Relaxed structures from a DFT study of SiF4 adsorbed on Mo(321) precovered with 16.2 Si per nm²

They can include metastable forms and reference structures, such as a clean host or a free molecule. Learned potentials proposed many of the starting structures, and made any amorphous part.

A slab (F4Mo66Si19), relaxed in rev-vdW-DF2 with the first 30 atoms held:
89
Lattice="9.9571 0 0 -1.9914 11.1768 0 0 0 27.5" pbc="T T F"
Mo 0 0 6
Mo 7.966 1.863 6
Mo 5.974 3.726 6
Mo 3.983 5.588 6
Mo 1.991 7.451 6
Mo 0 9.314 6
Mo 2.987 0.532 6.841
Mo 0.996 2.395 6.841
Mo 8.961 4.258 6.841
Mo 6.97 6.121 6.841
Mo 4.978 7.983 6.841
Mo 2.987 9.846 6.841
Mo 5.974 1.065 7.683
Mo 3.983 2.927 7.683
Mo 1.991 4.79 7.683
Mo 0 6.653 7.683
Mo 7.966 8.516 7.683
Mo 5.974 10.379 7.683
Mo 8.961 1.597 8.525
Mo 6.97 3.46 8.525
Mo 4.978 5.322 8.525
Mo 2.987 7.185 8.525
Mo 0.996 9.048 8.525
Mo -0.996 10.911 8.525
Mo 3.983 0.266 9.366
Mo 1.991 2.129 9.366
Mo 0 3.992 9.366
Mo 7.966 5.854 9.366
Mo 5.974 7.717 9.366
Mo 3.983 9.58 9.366
Mo 6.977 0.799 10.188
Mo 4.978 2.659 10.173
Mo 2.982 4.522 10.191
Mo 1.002 6.392 10.227
Mo -0.992 8.247 10.211
Mo 6.974 10.12 10.207
Mo 8.001 3.18 11.037
Mo 6.025 5.045 11.035
Mo 4.001 6.917 11.033
Mo 2.021 8.769 11.047
Mo 0.047 1.315 11.07
Mo 0.022 10.636 11.057
Mo 3.004 1.825 11.911
Mo 1.005 3.716 11.893
Mo -0.965 5.563 11.921
Mo 6.998 7.436 11.868
Mo 5 9.302 11.873
Mo 3.024 11.163 11.873
Mo 3.992 4.247 12.634
Mo 7.989 0.528 12.695
Mo 5.974 2.4 12.657
Mo 0.01 7.969 12.733
Mo 7.948 9.817 12.744
Mo 2 6.086 12.772
Mo 4.995 6.611 13.443
Mo 8.99 2.924 13.533
Mo 1.07 10.354 13.514
Mo 7.016 4.769 13.593
Mo 3.048 8.484 13.598
Mo 1.018 1.027 13.735
Mo 2.073 3.47 14.35
Mo 4.018 10.973 14.337
Mo 4.038 1.618 14.428
Mo 7.987 7.24 14.364
Mo 5.96 8.949 14.448
Mo -0.004 5.273 14.573
Si 4.963 4.036 14.934
Si 8.898 0.164 15.001
Si 6.856 2.068 15.01
Si 1.08 7.637 14.973
Si -0.798 9.789 15.062
Si 3.72 7.047 15.679
Si 6.028 6.249 15.766
Si 0.268 2.615 15.862
Si 1.929 10.558 15.908
Si 8.178 3.672 16.069
Si 2.206 5.232 16.166
Si 2.283 1.303 16.313
Si 3.979 9.303 16.331
Si 8.289 6.024 16.649
Si 7.769 8.634 16.557
Si 3.578 3.292 16.747
Si 6.076 10.299 16.967
Si 0.594 6.643 17.098
F 0.107 9.996 19.22
F 4.271 0.21 19.335
F 2.374 8.824 19.568
Si 1.529 10.115 19.884
F 1.36 10.252 21.442

A slab (F4Mo66Si19), relaxed in rev-vdW-DF2 with the first 30 atoms held:
89
Lattice="9.9571 0 0 -1.9914 11.1768 0 0 0 27.5" pbc="T T F"
Mo 0 0 6
Mo 7.966 1.863 6
Mo 5.974 3.726 6
Mo 3.983 5.588 6
Mo 1.991 7.451 6
Mo 0 9.314 6
Mo 2.987 0.532 6.841
Mo 0.996 2.395 6.841
Mo 8.961 4.258 6.841
Mo 6.97 6.121 6.841
Mo 4.978 7.983 6.841
Mo 2.987 9.846 6.841
Mo 5.974 1.065 7.683
Mo 3.983 2.927 7.683
Mo 1.991 4.79 7.683
Mo 0 6.653 7.683
Mo 7.966 8.516 7.683
Mo 5.974 10.379 7.683
Mo 8.961 1.597 8.525
Mo 6.97 3.46 8.525
Mo 4.978 5.322 8.525
Mo 2.987 7.185 8.525
Mo 0.996 9.048 8.525
Mo -0.996 10.911 8.525
Mo 3.983 0.266 9.366
Mo 1.991 2.129 9.366
Mo 0 3.992 9.366
Mo 7.966 5.854 9.366
Mo 5.974 7.717 9.366
Mo 3.983 9.58 9.366
Mo 6.976 0.8 10.188
Mo 4.977 2.658 10.173
Mo 2.982 4.522 10.191
Mo 1.002 6.392 10.226
Mo -0.992 8.247 10.211
Mo 6.974 10.12 10.207
Mo 8.001 3.179 11.037
Mo 6.024 5.044 11.034
Mo 4.001 6.917 11.033
Mo 2.021 8.769 11.048
Mo 0.047 1.315 11.07
Mo 0.022 10.636 11.059
Mo 3.004 1.824 11.912
Mo 1.005 3.717 11.892
Mo -0.965 5.563 11.919
Mo 6.998 7.437 11.868
Mo 5 9.302 11.873
Mo 3.023 11.163 11.875
Mo 3.993 4.247 12.635
Mo 7.989 0.527 12.695
Mo 5.974 2.4 12.657
Mo 0.01 7.97 12.732
Mo 7.948 9.817 12.744
Mo 2 6.087 12.772
Mo 4.995 6.611 13.442
Mo 8.991 2.924 13.531
Mo 1.072 10.354 13.519
Mo 7.016 4.769 13.591
Mo 3.051 8.485 13.598
Mo 1.017 1.026 13.737
Mo 2.069 3.47 14.346
Mo 4.018 10.974 14.338
Mo 4.037 1.619 14.429
Mo 7.986 7.24 14.362
Mo 5.96 8.949 14.45
Mo -0.005 5.279 14.571
Si 4.967 4.034 14.936
Si 8.894 0.168 15.003
Si 6.859 2.068 15.01
Si 1.082 7.644 14.971
Si -0.801 9.787 15.06
Si 3.726 7.05 15.678
Si 6.031 6.242 15.765
Si 0.268 2.614 15.864
Si 1.931 10.566 15.918
Si 8.182 3.687 16.05
Si 2.204 5.24 16.153
Si 2.284 1.297 16.32
Si 3.975 9.305 16.339
Si 7.774 8.628 16.558
Si 3.561 3.298 16.736
Si 8.292 6.036 16.655
Si 6.08 10.288 16.962
Si 0.6 6.651 17.098
F 5.812 1.408 18.551
F 6.253 3.85 19.237
F 8.147 2.115 19.381
Si 6.599 2.345 19.544
F 6.174 2.003 21.02

A slab (F4Mo66Si19), relaxed in rev-vdW-DF2 with the first 30 atoms held:
89
Lattice="9.9571 0 0 -1.9914 11.1768 0 0 0 27.5" pbc="T T F"
Mo 0 0 6
Mo 7.966 1.863 6
Mo 5.974 3.726 6
Mo 3.983 5.588 6
Mo 1.991 7.451 6
Mo 0 9.314 6
Mo 2.987 0.532 6.841
Mo 0.996 2.395 6.841
Mo 8.961 4.258 6.841
Mo 6.97 6.121 6.841
Mo 4.978 7.983 6.841
Mo 2.987 9.846 6.841
Mo 5.974 1.065 7.683
Mo 3.983 2.927 7.683
Mo 1.991 4.79 7.683
Mo 0 6.653 7.683
Mo 7.966 8.516 7.683
Mo 5.974 10.379 7.683
Mo 8.961 1.597 8.525
Mo 6.97 3.46 8.525
Mo 4.978 5.322 8.525
Mo 2.987 7.185 8.525
Mo 0.996 9.048 8.525
Mo -0.996 10.911 8.525
Mo 3.983 0.266 9.366
Mo 1.991 2.129 9.366
Mo 0 3.992 9.366
Mo 7.966 5.854 9.366
Mo 5.974 7.717 9.366
Mo 3.983 9.58 9.366
Mo 6.976 0.799 10.188
Mo 4.978 2.658 10.173
Mo 2.982 4.522 10.19
Mo 1.002 6.392 10.227
Mo -0.992 8.247 10.211
Mo 6.974 10.12 10.207
Mo 8 3.179 11.037
Mo 6.025 5.045 11.034
Mo 4.001 6.917 11.033
Mo 2.021 8.769 11.048
Mo 0.047 1.315 11.07
Mo 0.022 10.636 11.059
Mo 3.004 1.824 11.911
Mo 1.005 3.716 11.892
Mo -0.965 5.563 11.92
Mo 6.998 7.437 11.868
Mo 5 9.302 11.874
Mo 3.024 11.163 11.874
Mo 3.993 4.247 12.633
Mo 7.989 0.527 12.695
Mo 5.975 2.4 12.656
Mo 0.01 7.969 12.734
Mo 7.948 9.817 12.745
Mo 2 6.087 12.771
Mo 4.995 6.611 13.442
Mo 8.991 2.923 13.533
Mo 1.071 10.353 13.516
Mo 7.016 4.769 13.592
Mo 3.048 8.484 13.598
Mo 1.018 1.027 13.737
Mo 2.073 3.47 14.346
Mo 4.02 10.973 14.339
Mo 4.041 1.618 14.426
Mo 7.987 7.24 14.364
Mo 5.957 8.948 14.45
Mo -0.004 5.273 14.572
Si 4.963 4.036 14.933
Si 8.897 0.163 15.001
Si 6.859 2.07 15.009
Si 1.08 7.638 14.974
Si -0.799 9.79 15.064
Si 3.721 7.046 15.677
Si 6.03 6.246 15.765
Si 0.266 2.622 15.862
Si 1.931 10.561 15.913
Si 8.177 3.678 16.068
Si 2.207 5.23 16.161
Si 2.28 1.301 16.296
Si 3.974 9.302 16.34
Si 7.764 8.634 16.555
Si 3.576 3.289 16.745
Si 8.293 6.03 16.651
Si 6.073 10.302 16.967
Si 0.6 6.642 17.097
F 0.154 9.469 19.174
F 0.861 0.499 19.514
F 3.439 0.469 19.649
Si 0.129 10.839 19.951
F 0.046 10.552 21.497

A slab (F4Mo66Si19), relaxed in rev-vdW-DF2 with the first 30 atoms held:
89
Lattice="9.9571 0 0 -1.9914 11.1768 0 0 0 27.5" pbc="T T F"
Mo 0 0 6
Mo 7.966 1.863 6
Mo 5.974 3.726 6
Mo 3.983 5.588 6
Mo 1.991 7.451 6
Mo 0 9.314 6
Mo 2.987 0.532 6.841
Mo 0.996 2.395 6.841
Mo 8.961 4.258 6.841
Mo 6.97 6.121 6.841
Mo 4.978 7.983 6.841
Mo 2.987 9.846 6.841
Mo 5.974 1.065 7.683
Mo 3.983 2.927 7.683
Mo 1.991 4.79 7.683
Mo 0 6.653 7.683
Mo 7.966 8.516 7.683
Mo 5.974 10.379 7.683
Mo 8.961 1.597 8.525
Mo 6.97 3.46 8.525
Mo 4.978 5.322 8.525
Mo 2.987 7.185 8.525
Mo 0.996 9.048 8.525
Mo -0.996 10.911 8.525
Mo 3.983 0.266 9.366
Mo 1.991 2.129 9.366
Mo 0 3.992 9.366
Mo 7.966 5.854 9.366
Mo 5.974 7.717 9.366
Mo 3.983 9.58 9.366
Mo 6.976 0.8 10.188
Mo 4.977 2.658 10.173
Mo 2.982 4.522 10.191
Mo 1.002 6.392 10.226
Mo -0.992 8.247 10.211
Mo 6.974 10.12 10.207
Mo 8.001 3.179 11.037
Mo 6.024 5.044 11.034
Mo 4.001 6.917 11.033
Mo 2.021 8.769 11.048
Mo 0.047 1.315 11.07
Mo 0.022 10.636 11.059
Mo 3.004 1.824 11.912
Mo 1.005 3.717 11.892
Mo -0.965 5.563 11.919
Mo 6.998 7.437 11.868
Mo 5 9.302 11.873
Mo 3.023 11.163 11.875
Mo 3.993 4.247 12.635
Mo 7.989 0.527 12.695
Mo 5.974 2.4 12.657
Mo 0.01 7.97 12.732
Mo 7.948 9.817 12.744
Mo 2 6.087 12.772
Mo 4.995 6.611 13.442
Mo 8.991 2.924 13.531
Mo 1.072 10.354 13.519
Mo 7.016 4.769 13.591
Mo 3.051 8.485 13.597
Mo 1.017 1.026 13.737
Mo 2.069 3.47 14.347
Mo 4.018 10.974 14.338
Mo 4.037 1.619 14.429
Mo 7.986 7.24 14.362
Mo 5.96 8.949 14.45
Mo -0.005 5.279 14.571
Si 4.967 4.034 14.936
Si 8.894 0.168 15.004
Si 6.859 2.067 15.01
Si 1.081 7.644 14.971
Si -0.802 9.787 15.06
Si 3.726 7.05 15.678
Si 6.031 6.242 15.765
Si 0.268 2.614 15.864
Si 1.931 10.566 15.918
Si 8.182 3.687 16.05
Si 2.204 5.24 16.153
Si 2.284 1.298 16.32
Si 3.975 9.305 16.339
Si 7.774 8.627 16.558
Si 3.561 3.299 16.736
Si 8.292 6.036 16.656
Si 6.081 10.287 16.962
Si 0.6 6.65 17.098
F 5.814 1.408 18.547
F 6.244 3.848 19.25
F 8.151 2.124 19.366
Si 6.602 2.342 19.543
F 6.19 1.986 21.018

A slab (F4Mo66Si19), relaxed in rev-vdW-DF2 with the first 30 atoms held:
89
Lattice="9.9571 0 0 -1.9914 11.1768 0 0 0 27.5" pbc="T T F"
Mo 0 0 6
Mo 7.966 1.863 6
Mo 5.974 3.726 6
Mo 3.983 5.588 6
Mo 1.991 7.451 6
Mo 0 9.314 6
Mo 2.987 0.532 6.841
Mo 0.996 2.395 6.841
Mo 8.961 4.258 6.841
Mo 6.97 6.121 6.841
Mo 4.978 7.983 6.841
Mo 2.987 9.846 6.841
Mo 5.974 1.065 7.683
Mo 3.983 2.927 7.683
Mo 1.991 4.79 7.683
Mo 0 6.653 7.683
Mo 7.966 8.516 7.683
Mo 5.974 10.379 7.683
Mo 8.961 1.597 8.525
Mo 6.97 3.46 8.525
Mo 4.978 5.322 8.525
Mo 2.987 7.185 8.525
Mo 0.996 9.048 8.525
Mo -0.996 10.911 8.525
Mo 3.983 0.266 9.366
Mo 1.991 2.129 9.366
Mo 0 3.992 9.366
Mo 7.966 5.854 9.366
Mo 5.974 7.717 9.366
Mo 3.983 9.58 9.366
Mo 6.977 0.8 10.188
Mo 4.978 2.659 10.173
Mo 2.983 4.522 10.191
Mo 1.002 6.392 10.227
Mo -0.992 8.247 10.211
Mo 6.974 10.12 10.207
Mo 8.001 3.18 11.037
Mo 6.025 5.045 11.035
Mo 4.001 6.917 11.033
Mo 2.021 8.769 11.047
Mo 0.047 1.315 11.07
Mo 0.022 10.636 11.057
Mo 3.004 1.825 11.911
Mo 1.005 3.716 11.893
Mo -0.965 5.563 11.921
Mo 6.998 7.436 11.868
Mo 5 9.302 11.873
Mo 3.024 11.163 11.873
Mo 3.992 4.247 12.634
Mo 7.989 0.528 12.695
Mo 5.974 2.401 12.657
Mo 0.01 7.969 12.733
Mo 7.948 9.817 12.744
Mo 2 6.086 12.772
Mo 4.995 6.611 13.443
Mo 8.991 2.924 13.533
Mo 1.071 10.354 13.514
Mo 7.016 4.769 13.593
Mo 3.049 8.484 13.598
Mo 1.018 1.027 13.735
Mo 4.018 10.973 14.336
Mo 4.038 1.618 14.429
Mo 2.073 3.47 14.35
Mo 7.987 7.24 14.364
Mo 5.96 8.95 14.448
Mo -0.004 5.274 14.573
Si 4.963 4.037 14.934
Si 8.898 0.165 15.001
Si 6.856 2.069 15.01
Si 1.081 7.637 14.973
Si -0.798 9.789 15.062
Si 3.72 7.046 15.679
Si 6.029 6.249 15.766
Si 0.268 2.615 15.862
Si 1.929 10.558 15.909
Si 8.179 3.673 16.069
Si 2.205 5.232 16.166
Si 2.284 1.303 16.314
Si 3.979 9.303 16.33
Si 8.29 6.024 16.649
Si 7.769 8.634 16.557
Si 3.578 3.293 16.748
Si 6.076 10.299 16.967
Si 0.594 6.644 17.098
F 0.126 9.99 19.232
F 4.293 0.2 19.346
F 2.392 8.813 19.576
Si 1.55 10.105 19.894
F 1.383 10.24 21.453
